Relaxed crystal structures

TiZnSn6 (Fm-3m), relaxed in r2SCAN:
{"group": "Fm-3m", "cell": {"a": 9.132}, "sites": [["Ti", "4a", 0, 0, 0], ["Zn", "4b", 0.5, 0.5, 0.5], ["Sn", "24d", 0, 0.25, 0.25]]}

TiZnSn6 (Aea2), relaxed in r2SCAN:
{"group": "Aea2", "cell": {"a": 6.566, "b": 6.589, "c": 18.319}, "sites": [["Ti", "4a", 0, 0, 0.084], ["Zn", "4a", 0, 0, 0.9206], ["Sn", "8b", 0.1558, 0.344, 0.0039], ["Sn", "8b", 0.253, 0.2531, 0.1776], ["Sn", "8b", 0.1706, 0.3335, 0.8356]]}

TiZnSn6 (P3m1), relaxed in r2SCAN:
{"group": "P3m1", "cell": {"a": 4.624, "c": 124.651}, "sites": [["Ti", "1a", 0, 0, 0.0117], ["Ti", "1a", 0, 0, 0.035], ["Ti", "1a", 0, 0, 0.0583], ["Ti", "1a", 0, 0, 0.0816], ["Ti", "1a", 0, 0, 0.1049], ["Ti", "1a", 0, 0, 0.1283], ["Ti", "1a", 0, 0, 0.1516], ["Ti", "1a", 0, 0, 0.1748], ["Ti", "1a", 0, 0, 0.1982], ["Ti", "1a", 0, 0, 0.2208], ["Zn", "1c", "2/3", "1/3", 0.996], ["Sn", "1b", "1/3", "2/3", 0.0008], ["Zn", "1b", "1/3", "2/3", 0.0231], ["Sn", "1c", "2/3", "1/3", 0.0237], ["Zn", "1c", "2/3", "1/3", 0.0466], ["Sn", "1b", "1/3", "2/3", 0.0466], ["Zn", "1b", "1/3", "2/3", 0.07], ["Sn", "1c", "2/3", "1/3", 0.07], ["Zn", "1c", "2/3", "1/3", 0.0932], ["Sn", "1b", "1/3", "2/3", 0.0932], ["Zn", "1b", "1/3", "2/3", 0.1166], ["Sn", "1c", "2/3", "1/3", 0.1166], ["Zn", "1c", "2/3", "1/3", 0.1399], ["Sn", "1b", "1/3", "2/3", 0.1398], ["Zn", "1b", "1/3", "2/3", 0.1632], ["Sn", "1c", "2/3", "1/3", 0.1633], ["Zn", "1c", "2/3", "1/3", 0.1868], ["Sn", "1b", "1/3", "2/3", 0.1863], ["Zn", "1b", "1/3", "2/3", 0.2099], ["Sn", "1c", "2/3", "1/3", 0.2099], ["Sn", "1b", "1/3", "2/3", 0.2326], ["Sn", "1c", "2/3", "1/3", 0.2421], ["Sn", "1c", "2/3", "1/3", 0.2655], ["Sn", "1a", 0, 0, 0.2732], ["Sn", "1a", 0, 0, 0.2961], ["Sn", "1b", "1/3", "2/3", 0.3037], ["Sn", "1b", "1/3", "2/3", 0.3266], ["Sn", "1c", "2/3", "1/3", 0.3342], ["Sn", "1c", "2/3", "1/3", 0.3571], ["Sn", "1a", 0, 0, 0.3647], ["Sn", "1a", 0, 0, 0.3875], ["Sn", "1b", "1/3", "2/3", 0.3952], ["Sn", "1b", "1/3", "2/3", 0.418], ["Sn", "1c", "2/3", "1/3", 0.4256], ["Sn", "1c", "2/3", "1/3", 0.4485], ["Sn", "1a", 0, 0, 0.4561], ["Sn", "1a", 0, 0, 0.4789], ["Sn", "1b", "1/3", "2/3", 0.4866], ["Sn", "1b", "1/3", "2/3", 0.5094], ["Sn", "1c", "2/3", "1/3", 0.517], ["Sn", "1c", "2/3", "1/3", 0.5398], ["Sn", "1a", 0, 0, 0.5475], ["Sn", "1a", 0, 0, 0.5703], ["Sn", "1b", "1/3", "2/3", 0.578], ["Sn", "1b", "1/3", "2/3", 0.6008], ["Sn", "1c", "2/3", "1/3", 0.6084], ["Sn", "1c", "2/3", "1/3", 0.6312], ["Sn", "1a", 0, 0, 0.6389], ["Sn", "1a", 0, 0, 0.6617], ["Sn", "1b", "1/3", "2/3", 0.6694], ["Sn", "1b", "1/3", "2/3", 0.6922], ["Sn", "1c", "2/3", "1/3", 0.6998], ["Sn", "1c", "2/3", "1/3", 0.7226], ["Sn", "1a", 0, 0, 0.7303], ["Sn", "1a", 0, 0, 0.7531], ["Sn", "1b", "1/3", "2/3", 0.7608], ["Sn", "1b", "1/3", "2/3", 0.7836], ["Sn", "1c", "2/3", "1/3", 0.7912], ["Sn", "1c", "2/3", "1/3", 0.814], ["Sn", "1a", 0, 0, 0.8217], ["Sn", "1a", 0, 0, 0.8445], ["Sn", "1b", "1/3", "2/3", 0.8522], ["Sn", "1b", "1/3", "2/3", 0.875], ["Sn", "1c", "2/3", "1/3", 0.8827], ["Sn", "1c", "2/3", "1/3", 0.9055], ["Sn", "1a", 0, 0, 0.9133], ["Sn", "1a", 0, 0, 0.9361], ["Sn", "1b", "1/3", "2/3", 0.9439], ["Sn", "1b", "1/3", "2/3", 0.9666], ["Sn", "1c", "2/3", "1/3", 0.9748]]}

TiZnSn6 (P-3), relaxed in r2SCAN:
{"group": "P-3", "cell": {"a": 4.642, "c": 127.755}, "sites": [["Zn", "6g", 0.3329, 0.007, 0.009], ["Zn", "2d", "1/3", "2/3", 0.0249], ["Zn", "2d", "2/3", "1/3", 0.0274], ["Ti", "2c", 0, 0, 0.0361], ["Ti", "2d", "1/3", "2/3", 0.0448], ["Sn", "2d", "2/3", "1/3", 0.0492], ["Ti", "2c", 0, 0, 0.0587], ["Ti", "2d", "2/3", "1/3", 0.0717], ["Sn", "2d", "1/3", "2/3", 0.0689], ["Ti", "2c", 0, 0, 0.08], ["Sn", "2d", "2/3", "1/3", 0.0939], ["Sn", "2d", "1/3", "2/3", 0.1031], ["Sn", "2d", "1/3", "2/3", 0.1255], ["Sn", "2c", 0, 0, 0.1329], ["Sn", "2c", 0, 0, 0.1552], ["Sn", "2d", "2/3", "1/3", 0.1626], ["Sn", "2d", "2/3", "1/3", 0.1849], ["Sn", "2d", "1/3", "2/3", 0.1923], ["Sn", "2d", "1/3", "2/3", 0.2145], ["Sn", "2c", 0, 0, 0.2219], ["Sn", "2c", 0, 0, 0.2442], ["Sn", "2d", "2/3", "1/3", 0.2516], ["Sn", "2d", "2/3", "1/3", 0.2738], ["Sn", "2d", "1/3", "2/3", 0.2812], ["Sn", "2d", "1/3", "2/3", 0.3035], ["Sn", "2c", 0, 0, 0.3109], ["Sn", "2c", 0, 0, 0.3332], ["Sn", "2d", "2/3", "1/3", 0.3406], ["Sn", "2d", "2/3", "1/3", 0.3628], ["Sn", "2d", "1/3", "2/3", 0.3702], ["Sn", "2d", "1/3", "2/3", 0.3925], ["Sn", "2c", 0, 0, 0.3999], ["Sn", "2c", 0, 0, 0.4221], ["Sn", "2d", "2/3", "1/3", 0.4295], ["Sn", "2d", "2/3", "1/3", 0.4518], ["Sn", "2d", "1/3", "2/3", 0.4592], ["Sn", "2d", "1/3", "2/3", 0.4815], ["Sn", "2c", 0, 0, 0.4889]]}

TiZnSn6 (P3), relaxed in r2SCAN:
{"group": "P3", "cell": {"a": 4.653, "c": 126.956}, "sites": [["Ti", "1b", "1/3", "2/3", 0], ["Sn", "1c", "2/3", "1/3", 0.9973], ["Ti", "1a", 0, 0, 0.0101], ["Ti", "1c", "2/3", "1/3", 0.0204], ["Sn", "1b", "1/3", "2/3", 0.0217], ["Ti", "1a", 0, 0, 0.0324], ["Ti", "1b", "1/3", "2/3", 0.0446], ["Sn", "1c", "2/3", "1/3", 0.0428], ["Ti", "1a", 0, 0, 0.0548], ["Ti", "1c", "2/3", "1/3", 0.0644], ["Sn", "1b", "1/3", "2/3", 0.0671], ["Ti", "1a", 0, 0, 0.0777], ["Ti", "1b", "1/3", "2/3", 0.0908], ["Sn", "1c", "2/3", "1/3", 0.0872], ["Ti", "1a", 0, 0, 0.1], ["Zn", "1b", "1/3", "2/3", 0.111], ["Zn", "1c", "2/3", "1/3", 0.1089], ["Zn", "3d", 0.3298, 0.0083, 0.1266], ["Zn", "3d", 0.668, 0.0025, 0.1445], ["Zn", "1a", 0, 0, 0.1623], ["Zn", "1c", "2/3", "1/3", 0.1623], ["Sn", "1b", "1/3", "2/3", 0.1707], ["Sn", "1b", "1/3", "2/3", 0.1934], ["Sn", "1c", "2/3", "1/3", 0.2008], ["Sn", "1c", "2/3", "1/3", 0.2233], ["Sn", "1a", 0, 0, 0.2307], ["Sn", "1a", 0, 0, 0.2531], ["Sn", "1b", "1/3", "2/3", 0.2605], ["Sn", "1b", "1/3", "2/3", 0.2829], ["Sn", "1c", "2/3", "1/3", 0.2903], ["Sn", "1c", "2/3", "1/3", 0.3127], ["Sn", "1a", 0, 0, 0.3201], ["Sn", "1a", 0, 0, 0.3425], ["Sn", "1b", "1/3", "2/3", 0.3499], ["Sn", "1b", "1/3", "2/3", 0.3723], ["Sn", "1c", "2/3", "1/3", 0.3797], ["Sn", "1c", "2/3", "1/3", 0.4022], ["Sn", "1a", 0, 0, 0.4096], ["Sn", "1a", 0, 0, 0.432], ["Sn", "1b", "1/3", "2/3", 0.4394], ["Sn", "1b", "1/3", "2/3", 0.4618], ["Sn", "1c", "2/3", "1/3", 0.4692], ["Sn", "1c", "2/3", "1/3", 0.4916], ["Sn", "1a", 0, 0, 0.499], ["Sn", "1a", 0, 0, 0.5214], ["Sn", "1b", "1/3", "2/3", 0.5288], ["Sn", "1b", "1/3", "2/3", 0.5512], ["Sn", "1c", "2/3", "1/3", 0.5586], ["Sn", "1c", "2/3", "1/3", 0.581], ["Sn", "1a", 0, 0, 0.5884], ["Sn", "1a", 0, 0, 0.6108], ["Sn", "1b", "1/3", "2/3", 0.6182], ["Sn", "1b", "1/3", "2/3", 0.6406], ["Sn", "1c", "2/3", "1/3", 0.648], ["Sn", "1c", "2/3", "1/3", 0.6704], ["Sn", "1a", 0, 0, 0.6778], ["Sn", "1a", 0, 0, 0.7002], ["Sn", "1b", "1/3", "2/3", 0.7077], ["Sn", "1b", "1/3", "2/3", 0.7301], ["Sn", "1c", "2/3", "1/3", 0.7375], ["Sn", "1c", "2/3", "1/3", 0.7599], ["Sn", "1a", 0, 0, 0.7673], ["Sn", "1a", 0, 0, 0.7897], ["Sn", "1b", "1/3", "2/3", 0.7971], ["Sn", "1b", "1/3", "2/3", 0.8195], ["Sn", "1c", "2/3", "1/3", 0.827], ["Sn", "1c", "2/3", "1/3", 0.8494], ["Sn", "1a", 0, 0, 0.8568], ["Sn", "1a", 0, 0, 0.8792], ["Sn", "1b", "1/3", "2/3", 0.8867], ["Sn", "1b", "1/3", "2/3", 0.9091], ["Sn", "1c", "2/3", "1/3", 0.9166], ["Sn", "1c", "2/3", "1/3", 0.939], ["Sn", "1a", 0, 0, 0.9466], ["Sn", "1a", 0, 0, 0.9689], ["Sn", "1b", "1/3", "2/3", 0.9776]]}

TiZnSn6 (Pbcm), relaxed in r2SCAN:
{"group": "Pbcm", "cell": {"a": 9.895, "b": 9.05, "c": 8.875}, "sites": [["Ti", "4d", 0.1671, 0.0296, 0.25], ["Zn", "4c", 0.1938, 0.25, 0], ["Sn", "4a", 0, 0, 0], ["Sn", "4d", 0.0186, 0.7609, 0.25], ["Sn", "4d", 0.3332, 0.7431, 0.25], ["Sn", "4d", 0.3682, 0.273, 0.25], ["Sn", "8e", 0.3509, 0.5164, 0.0123]]}
